Relaxed surfaces of LiRh3O6 (Cm)

Miller indices refer to the conventional cell with roughly a = 13.8 Å, b = 3.1 Å, c = 4.8 Å, beta = 94.5°. A slab's termination, or an adsorbate's site, needn't be the most stable one. Unless it was free, the lattice is the bulk crystal's, which may come from another functional.

A (201) slab (4 Li, 24 O and 12 Rh atoms), relaxed in RPBE with the first 24 atoms held:
40
Lattice="3.1121 0 0 0 17.8078 0 0 0 22.1403" pbc="T T F"
Li 0 6.255 6.029
Li 1.556 15.159 6.029
O 0 8.163 6.058
O 1.556 17.067 6.058
O 1.556 6.002 7.177
O 0 14.906 7.177
Rh 1.556 8.104 7.319
Rh 0 17.008 7.319
O 0 1.181 7.66
O 1.556 10.085 7.66
Rh 1.556 2.443 7.985
O 0 3.714 7.967
Rh 0 11.347 7.985
O 1.556 12.618 7.967
Rh 0 5.6 8.615
O 0 7.657 8.623
Rh 1.556 14.503 8.615
O 1.556 16.561 8.623
Li 1.556 0.204 9.791
O 1.556 5.436 9.85
Li 0 9.108 9.791
O 0 14.34 9.85
O 1.556 2.348 9.955
O 0 11.251 9.955
O 0 0.182 11.1
O 1.556 9.086 11.1
Rh 0 2.245 11.285
Rh 1.556 11.149 11.285
Rh 1.556 5.44 11.785
Rh 0 14.344 11.785
O 0 4.164 11.851
O 1.556 13.067 11.851
O 0 6.678 12.096
O 1.556 15.582 12.096
O 1.556 1.768 12.511
Rh 0 8.642 12.508
O 0 10.672 12.511
Rh 1.556 17.546 12.508
O 1.556 8.486 13.664
O 0 17.39 13.664

A (201) slab with O added as an adsorbate (8 Li, 49 O and 24 Rh atoms), relaxed in RPBE with the first 44 atoms held:
81
Lattice="6.2242 0 0 0 17.8078 0 0 0 22.1403" pbc="T T F"
O 1.556 8.481 5.961
O 4.668 8.481 5.961
O 0 17.385 5.961
O 3.112 17.385 5.961
Rh 0 8.62 7.118
Rh 3.112 8.62 7.118
Rh 1.556 17.524 7.118
Rh 4.668 17.524 7.118
O 1.556 1.75 7.176
O 4.668 1.75 7.176
O 0 10.654 7.176
O 3.112 10.654 7.176
O 0 6.639 7.511
O 3.112 6.639 7.511
O 1.556 15.543 7.511
O 4.668 15.543 7.511
O 0 4.127 7.83
O 3.112 4.127 7.83
O 1.556 13.031 7.83
O 4.668 13.031 7.83
Rh 1.556 5.407 7.858
Rh 4.668 5.407 7.858
Rh 0 14.311 7.858
Rh 3.112 14.311 7.858
Rh 0 2.204 8.421
Rh 3.112 2.204 8.421
Rh 1.556 11.108 8.421
Rh 4.668 11.108 8.421
O 0 0.134 8.512
O 3.112 0.134 8.512
O 1.556 9.038 8.512
O 4.668 9.038 8.512
O 1.556 2.348 9.685
O 4.668 2.348 9.685
O 0 11.251 9.685
O 3.112 11.251 9.685
Li 1.556 0.204 9.85
Li 4.668 0.204 9.85
O 1.556 5.436 9.791
O 4.668 5.436 9.791
Li 0 9.108 9.85
Li 3.112 9.108 9.85
O 0 14.34 9.791
O 3.112 14.34 9.791
Rh 0.002 5.714 11.043
Rh 3.11 5.714 11.043
O 1.556 16.643 11.048
O 4.668 16.649 11.043
O 0.001 7.76 11.068
O 3.111 7.76 11.068
Rh 1.556 14.595 11.056
Rh 4.668 14.598 11.056
Rh 4.668 2.537 11.61
O 3.131 3.796 11.576
O 6.205 3.796 11.576
Rh 0 11.424 11.663
Rh 3.113 11.424 11.663
O 1.556 12.693 11.667
O 4.668 12.694 11.674
O 0.013 1.26 11.89
O 3.1 1.26 11.89
Rh 1.556 2.572 11.877
O 1.556 10.174 12.037
O 4.668 10.174 12.038
Rh 0.001 17.107 12.342
Rh 3.111 17.107 12.342
Rh 1.556 8.19 12.377
Rh 4.668 8.189 12.38
O 1.556 6.098 12.466
O 4.668 6.093 12.473
O 3.116 15.003 12.495
O 6.22 15.003 12.495
O 1.556 2.893 13.636
O 0.001 8.211 13.634
O 3.112 8.211 13.634
Li 1.556 15.257 13.646
O 1.556 17.164 13.593
O 4.668 17.171 13.59
Li 0.012 6.267 13.663
Li 3.1 6.267 13.663
Li 4.668 15.261 13.65

A (201) slab with O added as an adsorbate (8 Li, 49 O and 24 Rh atoms), relaxed in RPBE with the first 48 atoms held:
81
Lattice="6.2242 0 0 0 17.8078 0 0 0 22.1403" pbc="T T F"
Li 0 6.255 6.029
Li 3.112 6.255 6.029
Li 1.556 15.159 6.029
Li 4.668 15.159 6.029
O 0 8.163 6.058
O 3.112 8.163 6.058
O 1.556 17.067 6.058
O 4.668 17.067 6.058
O 1.556 6.002 7.177
O 4.668 6.002 7.177
O 0 14.906 7.177
O 3.112 14.906 7.177
Rh 1.556 8.104 7.319
Rh 4.668 8.104 7.319
Rh 0 17.008 7.319
Rh 3.112 17.008 7.319
O 0 1.181 7.66
O 3.112 1.181 7.66
O 1.556 10.085 7.66
O 4.668 10.085 7.66
Rh 1.556 2.443 7.985
Rh 4.668 2.443 7.985
O 0 3.714 7.967
O 3.112 3.714 7.967
Rh 0 11.347 7.985
Rh 3.112 11.347 7.985
O 1.556 12.618 7.967
O 4.668 12.618 7.967
Rh 0 5.6 8.615
Rh 3.112 5.6 8.615
O 0 7.657 8.623
O 3.112 7.657 8.623
Rh 1.556 14.503 8.615
Rh 4.668 14.503 8.615
O 1.556 16.561 8.623
O 4.668 16.561 8.623
Li 1.556 0.204 9.791
Li 4.668 0.204 9.791
O 1.556 5.436 9.85
O 4.668 5.436 9.85
Li 0 9.108 9.791
Li 3.112 9.108 9.791
O 0 14.34 9.85
O 3.112 14.34 9.85
O 1.556 2.348 9.955
O 4.668 2.348 9.955
O 0 11.251 9.955
O 3.112 11.251 9.955
O 0 0.212 11.087
O 3.112 0.209 11.096
O 1.555 9.103 11.106
O 4.67 9.103 11.106
Rh 0 2.26 11.289
Rh 3.112 2.264 11.287
Rh 1.554 11.156 11.281
Rh 4.67 11.156 11.281
Rh 3.112 14.357 11.741
Rh 1.556 5.456 11.786
Rh 4.669 5.456 11.786
O 1.566 13.081 11.779
O 4.659 13.081 11.779
O 0 4.181 11.854
O 3.112 4.181 11.855
O 1.558 15.637 11.895
O 4.666 15.637 11.895
Rh 0 14.329 11.984
O 0 6.693 12.097
O 3.112 6.692 12.096
O 1.557 1.777 12.513
O 4.667 1.777 12.513
Rh 0 8.659 12.515
Rh 3.112 8.655 12.514
O 0 10.69 12.516
O 3.112 10.683 12.507
Rh 1.555 17.55 12.481
Rh 4.669 17.55 12.481
O 0 17.342 13.627
O 3.112 17.358 13.631
O 1.556 8.496 13.67
O 4.668 8.496 13.67
O 0 14.341 13.741

A (201) slab with Cl added as an adsorbate (1 Cl, 8 Li, 48 O and 24 Rh atoms), relaxed in RPBE with the first 44 atoms held:
81
Lattice="6.2242 0 0 0 17.8078 0 0 0 22.1403" pbc="T T F"
O 1.556 8.481 5.961
O 4.668 8.481 5.961
O 0 17.385 5.961
O 3.112 17.385 5.961
Rh 0 8.62 7.118
Rh 3.112 8.62 7.118
Rh 1.556 17.524 7.118
Rh 4.668 17.524 7.118
O 1.556 1.75 7.176
O 4.668 1.75 7.176
O 0 10.654 7.176
O 3.112 10.654 7.176
O 0 6.639 7.511
O 3.112 6.639 7.511
O 1.556 15.543 7.511
O 4.668 15.543 7.511
O 0 4.127 7.83
O 3.112 4.127 7.83
O 1.556 13.031 7.83
O 4.668 13.031 7.83
Rh 1.556 5.407 7.858
Rh 4.668 5.407 7.858
Rh 0 14.311 7.858
Rh 3.112 14.311 7.858
Rh 0 2.204 8.421
Rh 3.112 2.204 8.421
Rh 1.556 11.108 8.421
Rh 4.668 11.108 8.421
O 0 0.134 8.512
O 3.112 0.134 8.512
O 1.556 9.038 8.512
O 4.668 9.038 8.512
O 1.556 2.348 9.685
O 4.668 2.348 9.685
O 0 11.251 9.685
O 3.112 11.251 9.685
Li 1.556 0.204 9.85
Li 4.668 0.204 9.85
O 1.556 5.436 9.791
O 4.668 5.436 9.791
Li 0 9.108 9.85
Li 3.112 9.108 9.85
O 0 14.34 9.791
O 3.112 14.34 9.791
O 3.126 7.764 11.049
Rh 3.115 5.719 11.056
Rh 6.223 5.716 11.065
O 0.002 7.759 11.054
Rh 1.557 14.613 11.058
Rh 4.669 14.613 11.058
O 1.556 16.669 11.055
O 4.669 16.669 11.055
O 0.001 3.81 11.644
O 3.112 3.811 11.64
Rh 1.557 2.553 11.654
Rh 4.669 2.551 11.652
Rh 0.003 11.435 11.653
Rh 3.118 11.435 11.653
O 1.56 12.706 11.677
O 4.671 12.706 11.68
O 0 1.294 11.995
O 3.113 1.294 11.993
O 1.561 10.174 11.996
O 4.675 10.171 11.999
O 1.558 6.138 12.384
O 4.655 6.115 12.418
Rh 1.566 8.191 12.356
Rh 4.677 8.177 12.369
Rh 0.001 17.126 12.354
Rh 3.113 17.127 12.354
O 0.001 15.023 12.492
O 3.113 15.023 12.492
O 0.012 8.223 13.594
O 3.121 8.226 13.584
O 1.557 17.179 13.601
O 4.669 17.179 13.602
Li 1.557 15.265 13.666
Li 4.669 15.266 13.666
Li 3.181 6.24 14.013
Li 0.438 6.411 14.264
Cl 1.872 5.337 15.597

A (201) slab with Cl added as an adsorbate (1 Cl, 8 Li, 48 O and 24 Rh atoms), relaxed in RPBE with the first 44 atoms held:
81
Lattice="6.2242 0 0 0 17.8078 0 0 0 22.1403" pbc="T T F"
O 1.556 8.481 5.961
O 4.668 8.481 5.961
O 0 17.385 5.961
O 3.112 17.385 5.961
Rh 0 8.62 7.118
Rh 3.112 8.62 7.118
Rh 1.556 17.524 7.118
Rh 4.668 17.524 7.118
O 1.556 1.75 7.176
O 4.668 1.75 7.176
O 0 10.654 7.176
O 3.112 10.654 7.176
O 0 6.639 7.511
O 3.112 6.639 7.511
O 1.556 15.543 7.511
O 4.668 15.543 7.511
O 0 4.127 7.83
O 3.112 4.127 7.83
O 1.556 13.031 7.83
O 4.668 13.031 7.83
Rh 1.556 5.407 7.858
Rh 4.668 5.407 7.858
Rh 0 14.311 7.858
Rh 3.112 14.311 7.858
Rh 0 2.204 8.421
Rh 3.112 2.204 8.421
Rh 1.556 11.108 8.421
Rh 4.668 11.108 8.421
O 0 0.134 8.512
O 3.112 0.134 8.512
O 1.556 9.038 8.512
O 4.668 9.038 8.512
O 1.556 2.348 9.685
O 4.668 2.348 9.685
O 0 11.251 9.685
O 3.112 11.251 9.685
Li 1.556 0.204 9.85
Li 4.668 0.204 9.85
O 1.556 5.436 9.791
O 4.668 5.436 9.791
Li 0 9.108 9.85
Li 3.112 9.108 9.85
O 0 14.34 9.791
O 3.112 14.34 9.791
Rh 0.001 5.723 11.035
Rh 3.111 5.723 11.035
O 0.002 7.773 11.073
O 3.11 7.773 11.073
Rh 1.556 14.613 11.056
Rh 4.668 14.611 11.057
O 1.556 16.669 11.054
O 4.668 16.665 11.053
Rh 1.556 2.546 11.626
O 0.024 3.812 11.561
O 3.088 3.812 11.561
Rh 0.001 11.428 11.666
Rh 3.112 11.428 11.666
O 1.556 12.701 11.67
O 4.668 12.701 11.668
Rh 4.668 2.598 11.763
O 0.006 1.297 11.969
O 3.106 1.297 11.969
O 1.556 10.173 12.061
O 4.668 10.176 12.057
O 4.668 6.109 12.422
Rh 1.556 8.173 12.397
Rh 4.668 8.183 12.388
Rh 3.113 17.135 12.354
Rh 6.223 17.135 12.354
O 1.556 6.084 12.458
O 3.113 15.027 12.491
O 6.223 15.027 12.491
O 3.116 8.149 13.641
O 6.22 8.149 13.641
Li 1.556 15.273 13.647
Li 4.668 15.277 13.649
O 1.556 17.183 13.6
O 4.668 17.187 13.605
Li 3.152 6.134 13.684
Li 6.185 6.134 13.684
Cl 4.668 3.201 14.095

A (201) slab (8 Li, 48 O and 24 Rh atoms), relaxed in RPBE with the first 44 atoms held:
80
Lattice="6.2242 0 0 0 17.8078 0 0 0 22.1403" pbc="T T F"
O 1.556 8.481 5.961
O 4.668 8.481 5.961
O 0 17.385 5.961
O 3.112 17.385 5.961
Rh 0 8.62 7.118
Rh 3.112 8.62 7.118
Rh 1.556 17.524 7.118
Rh 4.668 17.524 7.118
O 1.556 1.75 7.176
O 4.668 1.75 7.176
O 0 10.654 7.176
O 3.112 10.654 7.176
O 0 6.639 7.511
O 3.112 6.639 7.511
O 1.556 15.543 7.511
O 4.668 15.543 7.511
O 0 4.127 7.83
O 3.112 4.127 7.83
O 1.556 13.031 7.83
O 4.668 13.031 7.83
Rh 1.556 5.407 7.858
Rh 4.668 5.407 7.858
Rh 0 14.311 7.858
Rh 3.112 14.311 7.858
Rh 0 2.204 8.421
Rh 3.112 2.204 8.421
Rh 1.556 11.108 8.421
Rh 4.668 11.108 8.421
O 0 0.134 8.512
O 3.112 0.134 8.512
O 1.556 9.038 8.512
O 4.668 9.038 8.512
O 1.556 2.348 9.685
O 4.668 2.348 9.685
O 0 11.251 9.685
O 3.112 11.251 9.685
Li 1.556 0.204 9.85
Li 4.668 0.204 9.85
O 1.556 5.436 9.791
O 4.668 5.436 9.791
Li 0 9.108 9.85
Li 3.112 9.108 9.85
O 0 14.34 9.791
O 3.112 14.34 9.791
Rh 0 5.714 11.056
Rh 3.112 5.715 11.056
O 3.111 7.774 11.068
O 6.224 7.774 11.068
Rh 1.556 14.618 11.056
Rh 4.668 14.618 11.056
O 1.556 16.678 11.069
O 4.668 16.678 11.069
Rh 1.558 2.544 11.657
Rh 4.67 2.544 11.657
O 0.001 3.811 11.666
O 3.113 3.811 11.666
Rh 0.001 11.448 11.657
Rh 3.113 11.447 11.657
O 1.556 12.715 11.666
O 4.668 12.715 11.666
O 0.001 1.294 12.025
O 3.113 1.295 12.026
O 1.556 10.198 12.025
O 4.669 10.198 12.025
Rh 1.555 8.22 12.37
Rh 4.668 8.219 12.369
Rh 0 17.124 12.37
Rh 3.113 17.124 12.37
O 1.556 6.117 12.495
O 4.666 6.117 12.496
O 0 15.02 12.495
O 3.112 15.02 12.495
Li 3.111 6.366 13.648
Li 6.222 6.361 13.642
O 3.112 8.273 13.629
O 6.223 8.271 13.63
Li 1.556 15.269 13.644
Li 4.668 15.267 13.644
O 1.556 17.178 13.629
O 4.669 17.177 13.63
